Relaxed structures: R-3m Bi2Se3(0001) on Fm-3m SrCl2(111)

4 cells of Bi2Se3(0001) on 3 of SrCl2(111), with [11-20] along [1-21]; the film is strained by +2.8% and +2.8% in the plane and −2.9% along its normal. The learned potential PET-MAD placed the film on the substrate, for up to three pairs of terminations. DFT then relaxed up to 6 Å on each side of the interface, with the rest of the substrate held and the rest of the film rigid, and the same atoms of each slab alone.

The interface (24 Bi, 30 Cl, 36 Se and 15 Sr atoms), relaxed in r2SCAN+rVV10:
105
Lattice="0 8.5269 0 -7.3845 -4.2634 0 0 0 60.48" pbc="T T F"
Cl -4.921 -2.839 6.833
Cl -7.383 1.424 6.833
Cl -2.46 1.424 6.833
Sr -4.925 2.84 7.936
Sr -0.002 2.84 7.936
Sr -2.464 7.103 7.936
Cl -4.922 0.001 8.935
Cl 0.001 0.001 8.935
Cl -2.461 4.264 8.935
Cl -2.463 -1.422 10.933
Cl -4.925 2.842 10.933
Cl -0.002 2.842 10.933
Sr -4.923 0 11.933
Sr 0 0 11.933
Sr -2.462 4.263 11.933
Cl -4.923 -2.842 12.937
Cl -2.462 1.421 12.937
Cl 0 5.685 12.937
Cl -4.923 0 14.947
Cl 0 0 14.947
Cl -2.462 4.263 14.947
Sr -4.923 -2.842 15.952
Sr -2.462 1.421 15.952
Sr 0 5.685 15.952
Cl -2.462 -1.421 16.957
Cl -4.923 2.842 16.957
Cl 0 2.842 16.957
Cl -4.923 -2.842 18.967
Cl -2.462 1.421 18.967
Cl 0 5.685 18.967
Sr -2.462 -1.421 19.972
Sr -4.923 2.842 19.972
Sr 0 2.842 19.972
Cl -4.923 -0.002 20.961
Cl -0.001 0.001 20.962
Cl -2.462 4.263 20.978
Cl -7.368 -1.43 22.961
Cl -2.459 -1.402 22.96
Cl -4.943 2.829 22.957
Sr -4.925 0 23.927
Sr -0.001 8.524 23.929
Sr -2.459 4.264 23.954
Cl -2.467 1.463 24.979
Cl -4.888 5.658 24.973
Cl -0.033 5.666 24.998
Se -2.365 4.294 28.011
Se -6.099 -2.065 28.067
Se -2.355 -0.018 28.063
Se -6.01 2.191 28.057
Bi -1.13 2.172 29.531
Bi -4.819 4.295 29.523
Bi -1.133 6.432 29.524
Bi -4.823 0.037 29.574
Se -7.277 0.008 31.43
Se -3.615 2.186 31.431
Se -7.285 4.298 31.415
Se -3.567 6.448 31.431
Bi -6.047 -2.082 33.313
Bi -2.355 0.05 33.313
Bi -6.047 2.182 33.313
Bi -2.355 4.313 33.313
Se -4.815 0.047 34.813
Se -1.123 2.179 34.813
Se -4.815 4.311 34.813
Se -1.123 6.442 34.813
Se -7.274 0.052 37.5
Se -3.582 2.183 37.5
Se -7.274 4.315 37.5
Se -3.582 6.447 37.5
Bi -6.043 -2.078 38.999
Bi -2.35 0.053 38.999
Bi -6.043 2.185 38.999
Bi -2.35 4.317 38.999
Se -4.813 0.049 40.882
Se -1.121 2.181 40.882
Se -4.813 4.313 40.882
Se -1.121 6.444 40.882
Bi -7.278 0.05 42.769
Bi -3.586 2.182 42.769
Bi -7.278 4.313 42.769
Bi -3.586 6.445 42.769
Se -6.046 -2.084 44.268
Se -2.354 0.047 44.268
Se -6.046 2.179 44.268
Se -2.354 4.311 44.268
Se -4.812 0.052 46.956
Se -1.12 2.183 46.956
Se -4.812 4.315 46.956
Se -1.12 6.447 46.956
Bi -7.273 0.053 48.454
Bi -3.581 2.185 48.454
Bi -7.273 4.317 48.454
Bi -3.581 6.449 48.454
Se -6.039 -2.081 50.321
Se -2.347 0.051 50.321
Se -6.039 2.182 50.321
Se -2.347 4.314 50.321
Bi -4.813 0.051 52.217
Bi -1.121 2.182 52.217
Bi -4.813 4.314 52.217
Bi -1.121 6.446 52.217
Se -7.271 0.049 53.691
Se -3.579 2.181 53.691
Se -7.271 4.312 53.691
Se -3.579 6.444 53.691

The strained slab of R-3m Bi2Se3(0001) alone (24 Bi and 36 Se atoms), relaxed in r2SCAN+rVV10:
60
Lattice="0 8.5269 0 -7.3845 -4.2634 0 0 0 40.32" pbc="T T F"
Se -6.059 -2.107 7.327
Se -2.366 0.025 7.327
Se -6.059 2.156 7.327
Se -2.366 4.288 7.327
Bi -4.827 0.029 8.816
Bi -1.134 2.161 8.816
Bi -4.827 4.292 8.816
Bi -1.134 6.424 8.816
Se -7.288 0.025 10.704
Se -3.596 2.157 10.704
Se -7.288 4.288 10.704
Se -3.596 6.42 10.704
Bi -6.056 -2.099 12.59
Bi -2.364 0.033 12.59
Bi -6.056 2.164 12.59
Bi -2.364 4.296 12.59
Se -4.824 0.03 14.089
Se -1.132 2.162 14.089
Se -4.824 4.293 14.089
Se -1.132 6.425 14.089
Se -7.283 0.034 16.776
Se -3.59 2.166 16.776
Se -7.283 4.298 16.776
Se -3.59 6.429 16.776
Bi -6.051 -2.096 18.275
Bi -2.359 0.036 18.275
Bi -6.051 2.168 18.275
Bi -2.359 4.299 18.275
Se -4.822 0.032 20.158
Se -1.13 2.163 20.158
Se -4.822 4.295 20.158
Se -1.13 6.427 20.158
Bi -7.287 0.032 22.045
Bi -3.595 2.164 22.045
Bi -7.287 4.296 22.045
Bi -3.595 6.428 22.045
Se -6.055 -2.102 23.544
Se -2.363 0.03 23.544
Se -6.055 2.162 23.544
Se -2.363 4.293 23.544
Se -4.821 0.034 26.232
Se -1.129 2.166 26.232
Se -4.821 4.297 26.232
Se -1.129 6.429 26.232
Bi -7.282 0.036 27.73
Bi -3.59 2.168 27.73
Bi -7.282 4.299 27.73
Bi -3.59 6.431 27.73
Se -6.048 -2.099 29.597
Se -2.356 0.033 29.597
Se -6.048 2.165 29.597
Se -2.356 4.296 29.597
Bi -4.822 0.033 31.494
Bi -1.13 2.165 31.494
Bi -4.822 4.296 31.494
Bi -1.13 6.428 31.494
Se -7.28 0.031 32.968
Se -3.588 2.163 32.968
Se -7.28 4.295 32.968
Se -3.588 6.427 32.968
